Relaxed structures: BaZrO3/PbSnO3 on Ba0.5Pb0.5HfO3(001)

Each layer is strained to the substrate's lattice, and an alloy is one ordered cell. In a superlattice, the layers' middles were held while the interfaces relaxed.

Bulk BaZrO3, strained in its (001) plane, started from a⁻a⁻c⁺ tilts (BaZrO3), relaxed in r2SCAN:
{"group": "Pnma", "cell": {"a": 5.861, "b": 8.476, "c": 5.861}, "sites": [["Ba", "4c", 0, 0.25, 0.5007], ["O", "4c", 0, 0.75, 0.9867], ["O", "8d", 0.2498, 0.507, 0.2502], ["Zr", "4a", 0, 0, 0]]}

Bulk BaZrO3, strained in its (001) plane, started from a⁻a⁻c⁻ tilts (BaZrO3), relaxed in r2SCAN:
{"group": "I4/mcm", "cell": {"a": 5.861, "c": 8.489}, "sites": [["Ba", "4b", 0, 0.5, 0.25], ["O", "4a", 0, 0, 0.25], ["O", "8h", 0.2262, 0.2738, 0], ["Zr", "4c", 0, 0, 0]]}

A superlattice of the two layers (11 Ba, 72 O, 13 Pb, 13 Sn and 11 Zr atoms), relaxed in r2SCAN:
120
Lattice="5.861 0 0 0 5.861 0 0 -0.0002 49.3361" pbc="T T T"
Sn 2.949 2.921 0.074
Zr 5.83 5.838 0.065
O 4.362 1.458 0.224
O 4.43 4.363 0.238
Ba 2.929 0.002 2.148
O 2.8 2.932 2.145
O 0.13 0.009 2.15
Ba 5.859 2.92 2.152
O 4.501 1.57 4.211
O 4.29 4.502 4.208
O 1.575 1.354 4.322
Zr 2.922 2.93 4.257
O 1.354 4.285 4.321
Zr 0.008 5.859 4.267
O 5.828 0.002 6.377
O 2.964 2.934 6.37
Ba 5.858 2.925 6.373
Ba 2.933 5.857 6.373
Zr 0 0 8.489
O 4.256 1.326 8.489
O 1.326 1.605 8.488
Zr 2.93 2.93 8.489
O 4.535 4.256 8.489
O 1.605 4.535 8.488
O 0 0 10.611
Ba 2.931 0 10.611
Ba 0 2.93 10.611
O 2.93 2.93 10.611
Zr 0 0 12.733
O 1.605 1.326 12.733
O 4.535 1.605 12.733
Zr 2.93 2.93 12.733
O 1.326 4.256 12.733
O 4.256 4.535 12.733
O 0 0 14.855
Ba 2.93 0 14.855
Ba 0 2.93 14.855
O 2.931 2.93 14.855
O 1.357 1.573 16.932
O 1.577 4.506 16.923
O 4.296 1.365 17.024
Zr 2.92 2.928 16.967
O 4.497 4.293 16.995
Zr 0.008 5.855 16.974
Ba 5.852 2.913 19.072
O 2.821 2.961 19.088
O 0.109 5.839 19.089
Ba 2.929 5.839 19.099
O 4.378 1.453 21.049
O 4.467 4.337 21.049
O 1.39 1.557 21.247
Zr 2.941 2.902 21.18
Zr 5.84 5.858 21.201
O 1.562 4.495 21.35
Ba 0.005 2.906 23.26
O 3.137 3.078 23.302
Pb 2.848 5.6 23.325
O 5.644 5.855 23.299
O 1.513 1.438 25.082
O 1.497 4.428 25.075
Sn 2.924 2.884 25.323
Sn 0.015 5.86 25.317
O 4.519 1.598 25.541
O 4.321 4.499 25.523
O 0.33 0.173 27.336
Pb 5.797 2.701 27.343
O 2.617 3.114 27.333
Pb 2.975 5.611 27.293
O 4.474 1.557 29.046
O 4.332 4.474 29.044
Sn 2.944 2.904 29.344
Sn 5.847 5.832 29.34
O 1.45 1.502 29.627
O 1.484 4.432 29.628
O 5.483 0.138 31.34
Pb 0.095 2.759 31.326
O 3.311 3.064 31.342
Pb 2.83 5.692 31.325
O 1.464 1.466 33.002
O 1.466 4.397 33.002
Sn 0 0 33.341
Sn 2.93 2.93 33.341
O 4.395 1.464 33.68
O 4.397 4.394 33.68
O 0.403 0.003 35.34
O 2.527 2.933 35.34
Pb 5.757 2.926 35.34
Pb 3.034 5.857 35.34
O 4.395 1.464 37
O 4.397 4.394 37
Sn 0 0 37.34
Sn 2.93 2.93 37.34
O 1.464 1.466 37.679
O 1.466 4.397 37.679
Pb 2.827 0.004 39.339
Pb 0.104 2.934 39.339
O 3.334 2.927 39.339
O 5.458 5.858 39.339
O 1.469 1.476 41.01
O 1.464 4.408 41.013
Sn 2.94 2.922 41.331
Sn 5.852 5.855 41.329
O 4.451 1.538 41.65
O 4.345 4.466 41.651
O 0.356 0.175 43.332
O 2.581 3.108 43.335
Pb 5.781 2.728 43.355
Pb 3.006 5.645 43.355
O 4.459 1.561 45.091
O 4.342 4.48 45.081
Sn 2.921 2.905 45.345
Sn 0.013 5.838 45.33
O 1.416 1.546 45.617
O 1.53 4.478 45.613
O 5.611 0.153 47.327
Pb 0.042 2.654 47.367
O 3.227 3.125 47.357
Pb 2.876 5.581 47.358
O 1.392 1.588 49.268
O 1.581 4.496 49.275
